Relaxed surfaces of IrB2 (Pmmn)

Miller indices refer to the conventional cell with roughly a = 3.2 Å, b = 4.5 Å, c = 4.0 Å. A slab's termination, or an adsorbate's site, needn't be the most stable one. Unless it was free, the lattice is the bulk crystal's, which may come from another functional.

A (110) slab (32 B and 16 Ir atoms), relaxed in RPBE:
48
Lattice="5.5512 0 0 0 8.0965 0 0 0 23.1584" pbc="T T F"
B 2.066 2.611 7.2
B 4.854 5.453 7.203
B 3.246 1.399 7.326
B 0.411 2.626 7.284
B 3.198 5.454 7.29
B 0.484 6.669 7.325
Ir 1.293 0.682 7.747
Ir 4.075 3.403 7.722
Ir 1.308 4.671 7.72
Ir 4.096 7.391 7.748
B 4.812 1.413 8.09
B 2.052 6.665 8.09
B 4.242 2.63 9.74
B 1.468 5.441 9.737
B 1.502 1.424 9.764
B 4.277 6.648 9.767
Ir 5.038 0.664 10.232
Ir 2.257 7.409 10.23
Ir 2.283 3.385 10.301
Ir 5.063 4.69 10.301
B 3.025 1.397 10.761
B 0.266 2.601 10.759
B 3.045 5.474 10.758
B 0.248 6.674 10.762
B 5.271 1.426 12.343
B 2.518 2.626 12.336
B 5.29 5.443 12.34
B 2.5 6.648 12.342
Ir 3.25 0.64 12.799
Ir 0.484 7.432 12.796
Ir 0.511 3.358 12.871
Ir 3.275 4.71 12.871
B 4.04 2.598 13.334
B 1.261 5.47 13.335
B 1.297 1.39 13.365
B 4.076 6.677 13.359
B 0.715 2.615 15.011
B 3.506 5.46 15.011
Ir 1.459 0.621 15.381
Ir 4.222 3.341 15.352
Ir 1.474 4.728 15.352
Ir 4.245 7.449 15.376
B 5.12 1.405 15.812
B 2.282 2.619 15.777
B 5.072 5.445 15.774
B 2.356 6.672 15.815
B 3.464 1.403 15.896
B 0.701 6.657 15.898

A (110) slab with O added as an adsorbate (64 B, 32 Ir and 1 O atoms), relaxed in RPBE with the first 48 atoms held:
97
Lattice="5.5512 8.0965 0 -5.5512 8.0965 0 0 0 23.1584" pbc="T T F"
B 0.411 2.626 6.034
B -2.353 5.454 6.04
B -0.698 5.453 5.953
B 3.198 5.454 6.04
B -3.485 10.708 5.95
B 0.411 10.723 6.034
B 2.066 10.708 5.95
B -0.698 13.549 5.953
B 0.484 6.669 6.075
B -2.305 9.495 6.076
B 3.246 9.495 6.076
B 0.484 14.765 6.075
Ir -1.477 3.403 6.472
Ir 1.308 4.671 6.47
Ir -1.455 7.391 6.498
Ir 4.096 7.391 6.498
Ir -4.258 8.778 6.497
Ir 1.293 8.778 6.497
Ir -1.477 11.499 6.472
Ir 1.308 12.767 6.47
B -0.739 1.413 6.84
B -3.499 6.665 6.84
B 2.052 6.665 6.84
B -0.739 9.51 6.84
B -1.309 2.63 8.49
B 1.468 5.441 8.487
B -1.274 6.648 8.517
B 4.277 6.648 8.517
B -4.049 9.52 8.514
B 1.502 9.52 8.514
B -1.309 10.727 8.49
B 1.468 13.537 8.487
Ir -3.294 7.409 8.98
Ir 2.257 7.409 8.98
Ir -0.513 8.76 8.982
Ir 5.038 8.76 8.982
Ir 2.283 3.385 9.051
Ir -0.488 4.69 9.051
Ir 2.283 11.481 9.051
Ir -0.488 12.786 9.051
B 0.266 2.601 9.509
B -2.506 5.474 9.508
B 3.045 5.474 9.508
B 0.248 6.674 9.512
B -2.526 9.493 9.511
B 3.025 9.493 9.511
B 0.266 10.697 9.509
B 0.248 14.771 9.512
B -0.272 1.429 11.087
B -0.264 5.446 11.063
B -3.061 6.65 11.076
B 2.521 6.645 11.086
B -0.289 9.517 11.096
B -3.025 10.733 11.085
B 2.515 10.716 11.081
B -0.287 13.533 11.109
Ir -5.07 7.429 11.547
Ir -2.322 8.737 11.525
Ir 3.257 8.741 11.541
Ir 0.52 3.353 11.631
Ir -2.297 4.702 11.594
Ir 0.508 7.426 11.565
Ir 0.515 11.456 11.616
Ir -2.313 12.813 11.672
B -1.51 2.599 12.089
B 1.207 5.481 12.116
B -1.491 6.649 12.094
B 4.078 6.675 12.123
B -4.253 9.473 12.133
B 1.295 9.487 12.088
B -1.51 10.684 12.09
B 1.261 13.565 12.09
B 0.694 2.582 13.728
B -1.938 5.496 13.71
B 0.724 10.732 13.771
B 3.565 5.437 13.852
B 0.68 6.617 13.859
Ir -1.325 3.354 14.044
Ir -1.268 7.496 13.994
Ir 1.536 4.62 14.122
Ir 4.296 7.426 14.149
Ir 1.492 8.698 14.09
Ir -1.335 11.407 14.112
Ir 1.613 12.837 14.099
Ir -4.094 8.717 14.169
B 2.346 6.653 14.475
B 2.301 10.709 14.512
B -0.391 13.508 14.514
B -0.433 1.387 14.58
B -3.077 6.684 14.561
B -0.396 9.512 14.568
B -3.26 10.678 14.569
B 0.787 14.737 14.602
B -2.059 9.47 14.664
B 3.459 9.487 14.705
B 0.573 4.673 15.923
O 0.006 4.708 17.014

A (110) slab with CO added as an adsorbate (64 B, 1 C, 32 Ir and 1 O atoms), relaxed in RPBE with the first 48 atoms held:
98
Lattice="5.5512 8.0965 0 -5.5512 8.0965 0 0 0 23.1584" pbc="T T F"
B 0.411 2.626 6.034
B -2.353 5.454 6.04
B -0.698 5.453 5.953
B 3.198 5.454 6.04
B -3.485 10.708 5.95
B 0.411 10.723 6.034
B 2.066 10.708 5.95
B -0.698 13.549 5.953
B 0.484 6.669 6.075
B -2.305 9.495 6.076
B 3.246 9.495 6.076
B 0.484 14.765 6.075
Ir -1.477 3.403 6.472
Ir 1.308 4.671 6.47
Ir -1.455 7.391 6.498
Ir 4.096 7.391 6.498
Ir -4.258 8.778 6.497
Ir 1.293 8.778 6.497
Ir -1.477 11.499 6.472
Ir 1.308 12.767 6.47
B -0.739 1.413 6.84
B -3.499 6.665 6.84
B 2.052 6.665 6.84
B -0.739 9.51 6.84
B -1.309 2.63 8.49
B 1.468 5.441 8.487
B -1.274 6.648 8.517
B 4.277 6.648 8.517
B -4.049 9.52 8.514
B 1.502 9.52 8.514
B -1.309 10.727 8.49
B 1.468 13.537 8.487
Ir -3.294 7.409 8.98
Ir 2.257 7.409 8.98
Ir -0.513 8.76 8.982
Ir 5.038 8.76 8.982
Ir 2.283 3.385 9.051
Ir -0.488 4.69 9.051
Ir 2.283 11.481 9.051
Ir -0.488 12.786 9.051
B 0.266 2.601 9.509
B -2.506 5.474 9.508
B 3.045 5.474 9.508
B 0.248 6.674 9.512
B -2.526 9.493 9.511
B 3.025 9.493 9.511
B 0.266 10.697 9.509
B 0.248 14.771 9.512
B -0.297 1.42 11.091
B -0.263 5.459 11.089
B 2.493 6.65 11.091
B -3.067 6.654 11.085
B -0.304 9.516 11.09
B -3.059 10.728 11.083
B 2.486 10.728 11.088
B -0.273 13.553 11.086
Ir 0.476 7.445 11.54
Ir -2.326 8.738 11.545
Ir 0.477 3.369 11.612
Ir -2.278 4.713 11.604
Ir -5.086 7.421 11.582
Ir 3.23 8.752 11.556
Ir 0.465 11.464 11.612
Ir -2.274 12.81 11.627
B -1.531 2.608 12.095
B 1.263 5.479 12.085
B -1.481 6.687 12.094
B 4.051 6.681 12.126
B -4.283 9.501 12.096
B 1.275 9.507 12.118
B -1.544 10.692 12.086
B 1.256 13.566 12.079
B 0.666 2.656 13.763
B -1.998 5.481 13.765
B 3.57 5.495 13.765
B 0.683 10.752 13.757
Ir -1.397 3.355 14.123
Ir 1.55 4.748 14.094
Ir -1.267 7.468 14.097
Ir 4.232 7.498 14.108
Ir -4.103 8.746 14.116
Ir 1.432 8.742 14.138
Ir -1.38 11.45 14.082
Ir 1.575 12.828 14.069
B 0.723 14.764 14.277
B -0.438 5.434 14.503
B -3.164 6.707 14.526
B -0.447 9.53 14.544
B -3.302 10.735 14.501
B 2.25 10.709 14.542
B -0.445 1.451 14.578
B 0.72 6.652 14.635
B 2.371 6.71 14.552
B -2.116 9.493 14.58
B 3.445 9.493 14.662
B -0.465 13.564 14.817
C -0.572 13.439 16.312
O -0.631 13.336 17.463

A (110) slab (64 B and 32 Ir atoms), relaxed in RPBE with the first 48 atoms held:
96
Lattice="5.5512 8.0965 0 -5.5512 8.0965 0 0 0 23.1584" pbc="T T F"
B 0.411 2.626 6.034
B -2.353 5.454 6.04
B -0.698 5.453 5.953
B 3.198 5.454 6.04
B -3.485 10.708 5.95
B 0.411 10.723 6.034
B 2.066 10.708 5.95
B -0.698 13.549 5.953
B 0.484 6.669 6.075
B -2.305 9.495 6.076
B 3.246 9.495 6.076
B 0.484 14.765 6.075
Ir -1.477 3.403 6.472
Ir 1.308 4.671 6.47
Ir -1.455 7.391 6.498
Ir 4.096 7.391 6.498
Ir -4.258 8.778 6.497
Ir 1.293 8.778 6.497
Ir -1.477 11.499 6.472
Ir 1.308 12.767 6.47
B -0.739 1.413 6.84
B -3.499 6.665 6.84
B 2.052 6.665 6.84
B -0.739 9.51 6.84
B -1.309 2.63 8.49
B 1.468 5.441 8.487
B -1.274 6.648 8.517
B 4.277 6.648 8.517
B -4.049 9.52 8.514
B 1.502 9.52 8.514
B -1.309 10.727 8.49
B 1.468 13.537 8.487
Ir -3.294 7.409 8.98
Ir 2.257 7.409 8.98
Ir -0.513 8.76 8.982
Ir 5.038 8.76 8.982
Ir 2.283 3.385 9.051
Ir -0.488 4.69 9.051
Ir 2.283 11.481 9.051
Ir -0.488 12.786 9.051
B 0.266 2.601 9.509
B -2.506 5.474 9.508
B 3.045 5.474 9.508
B 0.248 6.674 9.512
B -2.526 9.493 9.511
B 3.025 9.493 9.511
B 0.266 10.697 9.509
B 0.248 14.771 9.512
B -0.29 1.428 11.09
B -0.266 5.449 11.086
B -3.065 6.649 11.091
B 2.486 6.649 11.091
B -0.289 9.525 11.09
B -3.047 10.722 11.086
B 2.504 10.723 11.086
B -0.266 13.546 11.086
Ir -5.086 7.439 11.548
Ir 0.466 7.439 11.548
Ir -2.305 8.738 11.549
Ir 3.245 8.738 11.549
Ir 0.491 3.362 11.619
Ir -2.276 4.715 11.617
Ir 0.492 11.458 11.62
Ir -2.276 12.811 11.617
B -1.525 2.603 12.087
B 1.256 5.476 12.085
B -1.487 6.682 12.114
B 4.064 6.681 12.115
B -4.261 9.495 12.115
B 1.29 9.495 12.116
B -1.525 10.7 12.087
B 1.256 13.573 12.085
B 0.7 2.619 13.754
B -2.064 5.463 13.757
B 3.486 5.463 13.758
B 0.699 10.716 13.756
Ir -1.342 3.346 14.103
Ir 1.454 4.732 14.101
Ir -1.328 7.455 14.128
Ir 4.223 7.454 14.129
Ir -4.11 8.722 14.13
Ir 1.441 8.722 14.131
Ir -1.342 11.443 14.104
Ir 1.455 12.829 14.1
B -0.499 5.452 14.525
B -3.286 10.718 14.526
B 2.266 10.719 14.525
B -0.499 13.549 14.525
B -0.447 1.407 14.562
B -3.215 6.677 14.564
B 2.336 6.676 14.564
B -0.447 9.505 14.563
B 0.682 6.66 14.656
B -2.102 9.508 14.657
B 3.449 9.508 14.657
B 0.683 14.756 14.657

A (110) slab (12 B and 6 Ir atoms), relaxed in r2SCAN:
18
Lattice="4.0153 0 0 0 5.5108 0 0 0 20.5129" pbc="T T F"
B 2.6 1.433 7.311
B 1.415 4.189 7.311
Ir 0.669 2.292 7.757
Ir 3.346 5.047 7.757
B 1.38 0.284 7.976
B 2.636 3.039 7.976
B 1.403 2.46 9.786
B 2.612 5.215 9.786
Ir 0.66 0.482 10.256
Ir 3.355 3.237 10.256
B 2.612 1.259 10.727
B 1.403 4.014 10.727
B 1.38 0.68 12.537
B 2.636 3.435 12.537
Ir 3.346 1.427 12.756
Ir 0.669 4.182 12.756
B 1.415 2.285 13.202
B 2.6 5.041 13.202

A (110) slab with H added as an adsorbate (24 B, 1 H and 12 Ir atoms), relaxed in r2SCAN with the first 20 atoms held:
37
Lattice="4.0153 5.5108 0 -4.0153 5.5108 0 0 0 20.5129" pbc="T T F"
B -2.6 4.189 6.061
B 1.415 4.189 6.061
B -1.415 6.944 6.061
B 2.6 6.944 6.061
Ir 0.669 2.292 6.507
Ir -0.669 5.047 6.507
Ir 3.346 5.047 6.507
Ir 0.669 7.803 6.507
B -1.38 3.039 6.726
B -2.636 5.795 6.726
B 1.38 5.795 6.726
B -1.38 8.55 6.726
B 1.403 2.46 8.536
B -1.403 5.215 8.536
B 2.612 5.215 8.536
B 1.403 7.971 8.536
Ir -0.66 3.237 9.006
Ir -3.355 5.993 9.006
Ir 0.66 5.993 9.006
Ir -0.66 8.748 9.006
B -2.595 4.049 9.525
B 1.416 4.021 9.501
B -1.416 6.784 9.489
B 2.594 6.79 9.518
B 2.578 3.585 11.213
B 1.387 6.221 11.312
Ir 0.572 4.217 11.402
Ir -0.664 1.525 11.455
Ir -0.724 7.055 11.472
Ir 0.656 9.735 11.483
B -2.663 6.247 11.79
B 1.371 2.395 11.909
B -1.392 3.47 11.949
B 1.384 7.81 11.936
B -1.408 5.113 12.022
B 2.556 5.08 12.229
H 2.567 5.023 13.42

A (110) slab (24 B and 12 Ir atoms), relaxed in r2SCAN with the first 20 atoms held:
36
Lattice="4.0153 5.5108 0 -4.0153 5.5108 0 0 0 20.5129" pbc="T T F"
B -2.6 4.189 6.061
B 1.415 4.189 6.061
B -1.415 6.944 6.061
B 2.6 6.944 6.061
Ir 0.669 2.292 6.507
Ir -0.669 5.047 6.507
Ir 3.346 5.047 6.507
Ir 0.669 7.803 6.507
B -1.38 3.039 6.726
B -2.636 5.795 6.726
B 1.38 5.795 6.726
B -1.38 8.55 6.726
B 1.403 2.46 8.536
B -1.403 5.215 8.536
B 2.612 5.215 8.536
B 1.403 7.971 8.536
Ir -0.66 3.237 9.006
Ir -3.355 5.993 9.006
Ir 0.66 5.993 9.006
Ir -0.66 8.748 9.006
B -2.603 4.039 9.507
B 1.402 4.012 9.475
B -1.409 6.775 9.468
B 2.61 6.787 9.501
B 1.38 6.216 11.215
B -1.4 8.974 11.193
Ir -0.64 1.42 11.512
Ir 0.642 4.181 11.468
Ir -0.691 6.967 11.495
Ir 0.669 9.7 11.546
B -2.621 6.19 11.839
B 1.407 2.331 11.947
B -1.369 3.399 11.901
B 2.583 5.045 11.915
B -1.368 5.04 12.014
B 1.386 7.761 11.963

A (110) slab with S added as an adsorbate (24 B, 12 Ir and 1 S atoms), relaxed in r2SCAN with the first 20 atoms held:
37
Lattice="4.0153 5.5108 0 -4.0153 5.5108 0 0 0 20.5129" pbc="T T F"
B -2.6 4.189 6.061
B 1.415 4.189 6.061
B -1.415 6.944 6.061
B 2.6 6.944 6.061
Ir 0.669 2.292 6.507
Ir -0.669 5.047 6.507
Ir 3.346 5.047 6.507
Ir 0.669 7.803 6.507
B -1.38 3.039 6.726
B -2.636 5.795 6.726
B 1.38 5.795 6.726
B -1.38 8.55 6.726
B 1.403 2.46 8.536
B -1.403 5.215 8.536
B 2.612 5.215 8.536
B 1.403 7.971 8.536
Ir -0.66 3.237 9.006
Ir -3.355 5.993 9.006
Ir 0.66 5.993 9.006
Ir -0.66 8.748 9.006
B -2.615 4.003 9.451
B 1.415 4.023 9.499
B -1.388 6.754 9.531
B 2.63 6.766 9.495
B -2.554 6.197 11.116
B -1.301 8.864 11.103
B -1.32 3.334 11.229
Ir 0.732 4.085 11.52
Ir 0.749 9.666 11.507
Ir -0.604 1.304 11.554
Ir -0.551 6.848 11.585
B -1.366 4.952 11.867
B 1.465 6.052 11.927
B 1.492 7.744 11.939
B 2.689 4.866 11.968
B 1.411 2.207 12.3
S -1.61 7.4 13.736

A (110) slab with S added as an adsorbate (24 B, 12 Ir and 1 S atoms), relaxed in r2SCAN with the first 20 atoms held:
37
Lattice="4.0153 5.5108 0 -4.0153 5.5108 0 0 0 20.5129" pbc="T T F"
B -2.6 4.189 6.061
B 1.415 4.189 6.061
B -1.415 6.944 6.061
B 2.6 6.944 6.061
Ir 0.669 2.292 6.507
Ir -0.669 5.047 6.507
Ir 3.346 5.047 6.507
Ir 0.669 7.803 6.507
B -1.38 3.039 6.726
B -2.636 5.795 6.726
B 1.38 5.795 6.726
B -1.38 8.55 6.726
B 1.403 2.46 8.536
B -1.403 5.215 8.536
B 2.612 5.215 8.536
B 1.403 7.971 8.536
Ir -0.66 3.237 9.006
Ir -3.355 5.993 9.006
Ir 0.66 5.993 9.006
Ir -0.66 8.748 9.006
B -2.597 4.015 9.466
B -1.413 6.757 9.46
B 2.61 6.761 9.459
B 1.377 3.987 9.573
B -1.349 3.561 11.124
B 1.415 6.284 11.071
B -2.609 6.265 11.171
B -1.417 9.06 11.197
Ir -0.67 1.523 11.513
Ir -0.623 7.1 11.509
Ir 0.641 9.749 11.479
Ir 0.747 4.316 11.716
B 1.388 2.355 11.923
B 1.452 7.894 11.877
B -1.485 5.06 12.043
B 2.643 5.162 11.979
S -0.502 5.615 13.461

A (110) slab with H added as an adsorbate (24 B, 1 H and 12 Ir atoms), relaxed in r2SCAN with the first 20 atoms held:
37
Lattice="4.0153 5.5108 0 -4.0153 5.5108 0 0 0 20.5129" pbc="T T F"
B -2.6 4.189 6.061
B 1.415 4.189 6.061
B -1.415 6.944 6.061
B 2.6 6.944 6.061
Ir 0.669 2.292 6.507
Ir -0.669 5.047 6.507
Ir 3.346 5.047 6.507
Ir 0.669 7.803 6.507
B -1.38 3.039 6.726
B -2.636 5.795 6.726
B 1.38 5.795 6.726
B -1.38 8.55 6.726
B 1.403 2.46 8.536
B -1.403 5.215 8.536
B 2.612 5.215 8.536
B 1.403 7.971 8.536
Ir -0.66 3.237 9.006
Ir -3.355 5.993 9.006
Ir 0.66 5.993 9.006
Ir -0.66 8.748 9.006
B -2.587 4.059 9.503
B 1.417 4.055 9.49
B -1.433 6.76 9.54
B 2.613 6.762 9.545
B -1.396 8.964 11.224
B -1.414 3.477 11.279
Ir -0.64 6.967 11.433
Ir 0.653 9.794 11.445
Ir -0.668 1.451 11.505
Ir 0.653 4.233 11.458
B 1.411 2.276 11.901
B 2.637 5.042 11.905
B -1.409 5.089 11.866
B 1.407 7.859 11.998
B 1.385 6.203 12.051
B -2.557 6.227 12.585
H -2.6 6.154 13.778

A (110) slab (24 B and 12 Ir atoms), relaxed in r2SCAN with the first 20 atoms held:
36
Lattice="4.0153 5.5108 0 -4.0153 5.5108 0 0 0 20.5129" pbc="T T F"
B -2.6 4.189 6.061
B 1.415 4.189 6.061
B -1.415 6.944 6.061
B 2.6 6.944 6.061
Ir 0.669 2.292 6.507
Ir -0.669 5.047 6.507
Ir 3.346 5.047 6.507
Ir 0.669 7.803 6.507
B -1.38 3.039 6.726
B -2.636 5.795 6.726
B 1.38 5.795 6.726
B -1.38 8.55 6.726
B 1.403 2.46 8.536
B -1.403 5.215 8.536
B 2.612 5.215 8.536
B 1.403 7.971 8.536
Ir -0.66 3.237 9.006
Ir -3.355 5.993 9.006
Ir 0.66 5.993 9.006
Ir -0.66 8.748 9.006
B -2.596 4.042 9.474
B 1.419 4.043 9.475
B -1.397 6.762 9.512
B 2.617 6.762 9.511
B -1.393 3.425 11.199
B -1.395 8.933 11.206
Ir -0.662 1.398 11.515
Ir 0.659 4.238 11.478
Ir -0.662 6.906 11.517
Ir 0.658 9.746 11.473
B -1.38 4.989 11.924
B 2.64 4.991 11.923
B 1.429 2.329 11.981
B -2.618 6.182 11.961
B 1.399 6.182 11.964
B 1.429 7.84 11.974

A (110) slab (24 B and 12 Ir atoms), relaxed in HSE06+D4 with the first 20 atoms held:
36
Lattice="4.0153 5.5108 0 -4.0153 5.5108 0 0 0 20.5129" pbc="T T F"
B -2.6 4.189 6.061
B 1.415 4.189 6.061
B -1.415 6.944 6.061
B 2.6 6.944 6.061
Ir 0.669 2.292 6.507
Ir -0.669 5.047 6.507
Ir 3.346 5.047 6.507
Ir 0.669 7.803 6.507
B -1.38 3.039 6.726
B -2.636 5.795 6.726
B 1.38 5.795 6.726
B -1.38 8.55 6.726
B 1.403 2.46 8.536
B -1.403 5.215 8.536
B 2.612 5.215 8.536
B 1.403 7.971 8.536
Ir -0.66 3.237 9.006
Ir -3.355 5.993 9.006
Ir 0.66 5.993 9.006
Ir -0.66 8.748 9.006
B -2.591 4.05 9.442
B 1.424 4.05 9.442
B -1.412 6.775 9.474
B 2.603 6.774 9.474
B -1.403 3.508 11.177
B -1.403 9.018 11.177
Ir -0.678 1.482 11.423
Ir 0.656 4.316 11.39
Ir -0.678 6.993 11.422
Ir 0.656 9.827 11.39
B -2.634 6.271 11.786
B 1.38 6.271 11.787
B 1.411 2.413 11.903
B -1.389 5.079 11.851
B 2.626 5.079 11.85
B 1.411 7.924 11.903

A (110) slab with H added as an adsorbate (24 B, 1 H and 12 Ir atoms), relaxed in HSE06+D4 with the first 20 atoms held:
37
Lattice="4.0153 5.5108 0 -4.0153 5.5108 0 0 0 20.5129" pbc="T T F"
B -2.6 4.189 6.061
B 1.415 4.189 6.061
B -1.415 6.944 6.061
B 2.6 6.944 6.061
Ir 0.669 2.292 6.507
Ir -0.669 5.047 6.507
Ir 3.346 5.047 6.507
Ir 0.669 7.803 6.507
B -1.38 3.039 6.726
B -2.636 5.795 6.726
B 1.38 5.795 6.726
B -1.38 8.55 6.726
B 1.403 2.46 8.536
B -1.403 5.215 8.536
B 2.612 5.215 8.536
B 1.403 7.971 8.536
Ir -0.66 3.237 9.006
Ir -3.355 5.993 9.006
Ir 0.66 5.993 9.006
Ir -0.66 8.748 9.006
B -2.584 4.041 9.485
B 1.416 4.026 9.49
B -1.419 6.792 9.455
B 2.585 6.802 9.486
B 2.602 3.626 11.248
Ir -0.676 1.6 11.373
Ir 0.598 4.255 11.365
B -2.648 6.299 11.356
B 1.403 6.251 11.357
Ir -0.691 7.091 11.364
Ir 0.683 9.782 11.381
B 1.398 2.412 11.839
B -1.395 3.542 11.818
B -1.412 5.188 11.923
B 1.387 7.864 11.865
B 2.582 5.128 12.198
H 2.618 5.097 13.389

A (110) slab with S added as an adsorbate (24 B, 12 Ir and 1 S atoms), relaxed in HSE06+D4 with the first 20 atoms held:
37
Lattice="4.0153 5.5108 0 -4.0153 5.5108 0 0 0 20.5129" pbc="T T F"
B -2.6 4.189 6.061
B 1.415 4.189 6.061
B -1.415 6.944 6.061
B 2.6 6.944 6.061
Ir 0.669 2.292 6.507
Ir -0.669 5.047 6.507
Ir 3.346 5.047 6.507
Ir 0.669 7.803 6.507
B -1.38 3.039 6.726
B -2.636 5.795 6.726
B 1.38 5.795 6.726
B -1.38 8.55 6.726
B 1.403 2.46 8.536
B -1.403 5.215 8.536
B 2.612 5.215 8.536
B 1.403 7.971 8.536
Ir -0.66 3.237 9.006
Ir -3.355 5.993 9.006
Ir 0.66 5.993 9.006
Ir -0.66 8.748 9.006
B -2.587 4.023 9.438
B -1.422 6.768 9.419
B 2.605 6.771 9.436
B 1.382 3.992 9.541
B 1.429 6.347 11.038
B -1.346 3.634 11.064
B -2.616 6.328 11.121
B 2.601 3.623 11.175
Ir -0.682 1.617 11.446
Ir -0.617 7.175 11.404
Ir 0.646 9.803 11.396
Ir 0.747 4.379 11.639
B 1.376 2.415 11.831
B 1.446 7.963 11.81
B -1.49 5.139 11.948
B 2.65 5.24 11.903
S -0.48 5.707 13.331

A (110) slab (40 B and 20 Ir atoms), relaxed in r2SCAN:
60
Lattice="5.5108 0 0 0 8.0306 0 0 0 25.6758" pbc="T T F"
B 0.314 2.602 7.221
B 3.083 5.408 7.235
B 1.479 1.389 7.317
B 4.18 2.616 7.289
B 1.435 5.418 7.285
B 4.25 6.631 7.313
Ir 2.302 3.386 7.723
Ir 5.072 4.641 7.718
Ir 5.056 0.689 7.769
Ir 2.331 7.336 7.758
B 3.036 1.409 8.055
B 0.299 6.621 8.055
B 2.481 2.621 9.728
B 5.241 5.415 9.718
B 5.258 1.415 9.769
B 2.52 6.608 9.754
Ir 3.262 0.655 10.23
Ir 0.535 7.364 10.203
Ir 0.544 3.373 10.281
Ir 3.297 4.663 10.265
B 1.263 1.407 10.748
B 4.039 2.593 10.737
B 1.285 5.434 10.737
B 4.04 6.622 10.75
B 3.483 1.409 12.282
B 0.724 2.617 12.289
B 3.447 5.38 12.284
B 0.68 6.646 12.276
Ir 1.476 0.681 12.814
Ir 4.227 3.324 12.833
Ir 1.428 4.693 12.826
Ir 4.163 7.352 12.82
B 4.924 5.423 13.337
B 2.164 6.629 13.336
B 4.958 1.362 13.362
B 2.193 2.64 13.367
B 1.587 1.424 14.892
B 4.341 2.592 14.894
B 1.623 5.42 14.908
B 4.38 6.619 14.913
Ir 5.12 4.658 15.343
Ir 2.363 7.386 15.335
Ir 5.099 0.652 15.419
Ir 2.342 3.361 15.429
B 3.115 1.405 15.893
B 0.356 2.607 15.892
B 3.183 5.426 15.876
B 0.429 6.62 15.877
B 5.278 1.326 17.73
B 2.524 2.681 17.689
Ir 3.232 0.661 17.887
Ir 0.472 3.346 17.886
Ir 3.473 4.691 17.87
Ir 0.715 7.353 17.873
B 5.415 5.433 18.189
B 2.657 6.607 18.206
B 1.383 1.439 18.306
B 4.131 2.574 18.304
B 1.53 5.334 18.355
B 4.284 6.706 18.354
